Relaxed surfaces of Na2Ge2O5 (Ima2)

Miller indices refer to the conventional cell with roughly a = 14.0 Å, b = 5.4 Å, c = 5.2 Å. A slab's termination, or an adsorbate's site, needn't be the most stable one. Unless it was free, the lattice is the bulk crystal's, which may come from another functional.

A (411) slab (20 Ge, 20 Na and 50 O atoms), relaxed in r2SCAN with the first 29 atoms held:
90
Lattice="7.5578 0 0 3.5007 10.1761 0 0 0 27.4846" pbc="T T F"
O 3.765 1.586 11.459
Ge 5.612 6.158 11.598
Na 3.621 9.139 11.593
O 7.335 5.808 11.914
O 5.304 7.77 12.119
O 9.197 10.056 12.346
O 1.664 3.001 12.472
O 9.645 7.368 12.482
O 4.612 5.052 12.596
O 1.918 0.205 12.706
O 6.005 2.599 12.835
Na 7.435 1.035 13.537
O 7.405 8.634 13.629
Na 3.899 0.861 13.694
Ge 5.147 3.787 13.738
Ge 5.499 8.805 13.802
Ge 9.278 8.805 13.802
Na 3.517 6.511 13.966
O 3.626 8.96 13.989
Ge 1.972 3.355 14.128
Na 7.539 6.336 14.124
O 3.695 3.005 14.445
O 9.222 4.968 14.65
O 5.557 7.253 14.877
O 5.582 0.198 15.002
O 6.005 4.566 15.013
O 0.973 2.249 15.127
O 9.336 7.578 15.237
O 5.866 9.972 15.366
Na 7.64 7.057 7.265
O 8.707 9.005 7.348
O 1.233 0.437 7.481
O 1.908 5.543 7.547
Na 3.969 6.321 7.461
O 4.574 4.016 7.794
O 5.623 7.818 7.943
Na 3.365 1.535 7.963
Ge 4.916 9.262 8.503
Na 7.477 1.806 8.567
O 7.352 4.38 8.82
Ge 1.598 4.485 8.806
Ge 9.275 9.069 8.909
Ge 5.632 4.249 9.063
O 2.025 2.88 9.372
O 3.377 8.667 9.35
O 5.449 0.51 9.596
O 5.117 5.727 10.007
O 8.29 7.886 9.986
O 5.741 10.06 9.955
O 5.625 3.064 10.378
O 1.998 5.322 10.431
O 7.681 1.334 10.994
Na 3.463 3.763 10.989
Ge 1.945 1.203 11.14
Ge 8.772 6.68 11.132
Ge 5.61 1.398 11.155
Na 7.663 3.629 11.163
Na 7.21 9.251 11.348
Ge 5.638 6.006 16.093
Na 7.321 8.475 16.14
Ge 1.53 0.986 16.246
Ge 9.278 6.003 16.307
Na 3.834 8.229 16.371
Na 7.314 3.629 16.452
O 3.95 5.8 16.49
O 7.35 6.104 16.595
Ge 5.964 0.469 16.668
Na 4.031 3.514 16.682
O 0.132 0.226 17.024
O 5.696 2.114 17.192
O 1.748 4.349 17.185
O 2.53 1.757 17.467
O 8.605 9.53 17.742
O 9.524 6.837 17.943
O 5.538 7.897 17.925
Ge 1.909 3.141 18.476
O 5.735 4.441 18.468
Ge 6.052 2.804 18.896
Na 3.854 5.748 18.933
Na 7.47 5.794 18.868
Ge 9.233 8.3 18.912
O 7.866 2.653 18.959
Ge 6.177 8.779 19.215
O 2.997 3.591 19.676
O 7.664 7.953 19.743
O 3.005 8.561 19.888
O 5.642 1.747 20.139
O 5.758 10.12 20.105
Na 7.601 0.509 20.182
Na 3.574 1.656 20.711

A (010) slab (16 Ge, 16 Na and 40 O atoms), relaxed in r2SCAN with the first 30 atoms held:
72
Lattice="5.2449 0 0 0 13.6396 0 0 0 25.6646" pbc="T T F"
Ge 2.838 3.41 11.053
O 2.442 8.762 11.082
O 2.442 11.697 11.082
Na 0.002 8.236 11.303
Na 0.002 12.224 11.303
Ge 2.566 0 11.472
Ge 2.566 6.82 11.472
Na 0.002 1.416 11.641
Na 0.002 5.404 11.641
O 2.442 1.942 11.862
O 2.442 4.877 11.862
Ge 2.838 10.23 11.891
O 4.605 10.23 12.206
O 3.873 7.063 12.813
O 3.873 13.397 12.813
O 1.251 7.063 12.852
O 1.251 13.397 12.852
O 1.982 10.23 13.459
O 5.064 1.942 13.802
O 5.064 4.877 13.802
Ge 0.216 10.23 13.773
Na 2.624 1.416 14.024
Na 2.624 5.404 14.024
Ge 5.188 0 14.193
Ge 5.188 6.82 14.193
Na 2.624 8.236 14.362
Na 2.624 12.224 14.362
Ge 0.216 3.41 14.612
O 5.064 8.762 14.583
O 5.064 11.697 14.583
O 1.066 7.029 7.572
O 1.066 13.431 7.572
O 1.891 10.23 7.879
Na 2.583 1.461 8.12
Na 2.583 5.359 8.12
O 4.981 1.951 8.342
O 4.981 4.869 8.342
Ge 0.362 10.23 8.526
Na 2.658 8.331 8.662
Na 2.658 12.128 8.662
Ge 0.079 0.086 8.922
Ge 0.079 6.733 8.922
Ge 0.16 3.41 9.147
O 4.845 8.799 9.105
O 4.845 11.66 9.105
O 1.955 3.41 9.454
O 3.806 0.255 9.954
O 3.806 6.565 9.954
O 1.236 0.264 10.269
O 1.236 6.556 10.269
O 4.604 3.41 10.756
O 1.982 3.41 14.908
O 3.858 0.264 15.395
O 3.858 6.556 15.395
O 1.184 0.255 15.711
O 1.184 6.565 15.711
O 4.578 3.41 16.21
Ge 2.783 3.41 16.517
O 2.223 8.799 16.56
O 2.223 11.66 16.56
Ge 2.702 0.086 16.743
Ge 2.702 6.733 16.743
Na 0.036 8.331 17.003
Na 0.036 12.128 17.003
Ge 2.985 10.23 17.138
O 2.358 1.951 17.322
O 2.358 4.869 17.322
Na 5.206 1.461 17.545
Na 5.206 5.359 17.545
O 4.514 10.23 17.786
O 3.688 7.029 18.092
O 3.688 13.431 18.092

A (411) slab (20 Ge, 20 Na and 50 O atoms), relaxed in r2SCAN with the first 29 atoms held:
90
Lattice="7.5578 0 0 3.5007 10.1761 0 0 0 27.3598" pbc="T T F"
Ge 5.89 0.553 11.473
Na 3.899 3.534 11.468
O 7.613 0.202 11.789
O 5.582 2.165 11.994
O 1.918 4.45 12.221
O 5.443 7.571 12.347
O 2.365 1.763 12.357
O 8.391 9.623 12.472
O 5.696 4.775 12.581
O 9.784 7.169 12.71
Na 3.656 5.605 13.412
O 7.683 3.029 13.504
Na 7.678 5.431 13.57
Ge 8.926 8.358 13.614
Ge 1.998 3.199 13.677
Ge 5.777 3.199 13.677
Na 3.795 0.905 13.842
O 3.904 3.354 13.865
Na 0.26 0.731 13.999
Ge 5.751 7.926 14.004
O 7.474 7.576 14.32
O 5.443 9.538 14.525
O 5.836 1.647 14.752
O 1.803 4.768 14.878
O 9.784 9.136 14.888
O 4.751 6.82 15.002
O 2.057 1.973 15.112
O 6.144 4.366 15.241
Na 7.574 2.803 15.943
Na 4.195 0.139 6.658
O 5.523 1.84 7.223
O 2.131 0.075 7.317
Na 7.646 1.198 7.443
O 3.122 3.654 7.52
O 8.363 8.396 7.662
Ge 4.813 3.027 8.197
Na 4.03 5.956 8.521
Na 7.386 6.204 8.509
Ge 5.285 9.182 8.578
O 3.476 9.326 8.591
O 5.743 4.35 8.803
Ge 9.403 8.809 8.913
O 5.612 7.55 9.008
Ge 2.299 3.32 9.062
O 1.763 4.925 9.549
O 3.743 2.473 9.627
O 0.986 2.232 9.719
O 5.357 0.061 9.887
O 9.473 7.52 10.14
O 5.704 9.9 10.234
O 3.952 5.882 10.846
Na 7.258 8.444 10.808
Ge 1.486 1.074 11.043
Na 7.248 3.696 10.956
O 7.36 6.119 10.956
Na 3.862 8.276 11.016
Ge 9.491 5.951 11.128
Ge 5.646 6.036 11.381
O 4.129 0.228 16.064
Na 4.067 2.588 16.18
Ge 5.285 5.553 16.209
Ge 2.119 0.417 16.254
Ge 5.926 0.383 16.308
Na 3.616 8.274 16.323
O 7.753 0.583 16.396
Na 7.671 8.144 16.493
Ge 2.13 5.068 16.565
O 3.847 4.718 16.825
O 9.341 6.728 16.866
O 5.635 8.968 17.003
O 6.273 6.319 17.366
O 5.717 2.031 17.614
O 8.786 3.941 17.585
O 2.465 1.366 17.779
O 9.554 9.323 17.808
O 3.965 7.284 18.283
Ge 9.459 7.58 18.537
Ge 5.693 7.87 18.461
Ge 1.927 2.727 18.759
O 7.591 7.871 18.759
Ge 6.419 2.948 18.882
Na 3.892 10.074 18.93
Na 7.366 10.156 19.124
O 7.89 2.162 19.423
O 6.006 4.359 19.639
O 3.121 3.192 19.817
Na 3.855 5.33 19.759
O 5.51 8.858 19.878
O 9.592 6.637 19.951
Na 7.503 6.039 20.236

A (100) slab (8 Ge, 8 Na and 20 O atoms), relaxed in r2SCAN with the first 16 atoms held:
36
Lattice="5.2449 0 0 0 5.4416 0 0 0 27.2866" pbc="T T F"
Ge 2.838 0.419 11.063
O 4.605 0.734 11.063
O 1.982 1.987 11.063
Ge 0.216 2.302 11.063
O 5.064 3.111 12.53
O 2.442 5.051 12.53
Na 2.624 2.89 13.057
Na 0.002 5.273 13.057
O 3.873 1.341 14.23
O 1.251 1.38 14.23
Ge 2.566 0 14.473
Ge 5.188 2.721 14.473
O 1.251 4.062 14.715
O 3.873 4.101 14.715
Na 0.002 0.169 15.888
Na 2.624 2.552 15.888
O 3.831 3.695 7.321
O 1.208 4.467 7.321
O 3.757 1 7.828
O 1.135 1.721 7.828
Ge 0.154 3.066 7.785
Ge 2.777 5.096 7.785
Na 0.164 0.122 9
Na 2.786 2.599 9
O 5.015 3.258 9.68
O 2.393 4.905 9.68
O 2.442 0.388 16.418
O 5.065 2.333 16.418
Ge 0.218 3.128 17.899
O 2.001 3.441 17.89
O 4.623 4.722 17.89
Ge 2.84 5.035 17.899
O 2.485 0.267 19.435
O 5.107 2.454 19.435
Na 0.194 0.298 19.737
Na 2.816 2.423 19.737

A (510) slab (20 Ge, 20 Na and 50 O atoms), relaxed in r2SCAN with the first 41 atoms held:
90
Lattice="5.2449 0 0 2.6224 15.2178 0 0 0 28.7674" pbc="T T F"
O 4.605 14.97 11.664
Na 2.624 4.703 11.916
Ge 2.566 7.921 11.945
Na 2.624 11.139 11.975
O 4.605 0.872 12.226
O 5.064 4.269 12.287
O 3.873 9.229 12.329
O 6.496 9.263 12.346
Ge 2.838 1.153 12.367
O 2.442 13.307 12.472
Na 5.247 13.269 13.042
Ge 5.188 10.353 13.164
Na 5.247 7.438 13.286
O 2.442 7.399 13.856
O 2.442 1.219 14.041
Ge 5.46 4.335 13.962
O 6.496 11.443 13.982
O 3.873 11.478 14
O 1.982 4.616 14.103
Na 5.247 0.786 14.413
Na 2.624 9.568 14.354
Ge 2.566 12.785 14.384
O 4.605 5.737 14.665
O 5.064 9.134 14.726
Ge 2.838 6.018 14.805
O 3.873 14.093 14.768
O 6.496 14.128 14.785
O 5.064 2.954 14.911
Na 2.624 2.916 15.481
Ge 2.566 0 15.603
Na 5.247 12.302 15.725
O 2.442 12.264 16.295
O 1.251 1.125 16.438
O 3.873 1.09 16.421
Ge 5.46 9.2 16.401
O 2.442 6.084 16.48
O 1.982 9.481 16.541
Ge 5.188 2.432 16.822
Na 2.624 14.432 16.793
Na 5.247 5.65 16.852
O 4.605 10.601 17.103
O 2.34 8.687 7.596
Na 5.162 1.291 8.494
Na 2.171 6.631 8.553
O 2.86 1.608 8.7
Ge 2.656 9.523 9.022
O 4.733 12.631 9.11
Na 5.429 14.598 9.305
O 4.386 9.806 9.367
O 0.718 3.246 9.581
Ge 2.444 2.843 9.749
O 7.026 10.899 9.695
O 3.47 4.328 9.787
O 7.676 14.753 9.802
Ge 5.282 11.257 9.893
O 6.034 5.951 10.239
O 2.279 8.178 10.202
Ge 5.11 4.572 10.448
Na 5.117 8.023 10.439
Ge 2.811 14.673 11.433
O 2.42 2.602 11.537
O 5.126 11.457 11.671
O 3.627 6.547 11.816
O 3.95 3.88 16.942
Ge 2.85 10.902 17.176
O 1.25 3.788 17.265
O 5.138 14.106 17.351
O 5.149 7.879 17.641
Ge 2.644 4.702 17.693
Na 2.488 7.673 17.94
Na 2.644 1.884 18.12
O 4.93 2.228 18.602
O 2.56 11.049 18.896
Ge 5.319 14.398 19.099
O 2.987 5.427 19.17
Na 5.182 11.283 19.241
O 7.077 14.76 19.426
Ge 5.059 7.918 19.528
O 1.793 0.628 19.629
Ge 5.319 1.055 19.899
O 3.358 8.392 19.861
O 6.019 9.33 19.953
O 4.887 13.126 20.132
Na 4.848 4.03 20.165
O 5.53 6.472 20.252
Ge 2.444 9.901 20.303
Na 2.407 6.447 20.991
Na 2.772 12.997 20.951
O 5.011 1.979 21.264
O 2.782 10.764 21.667
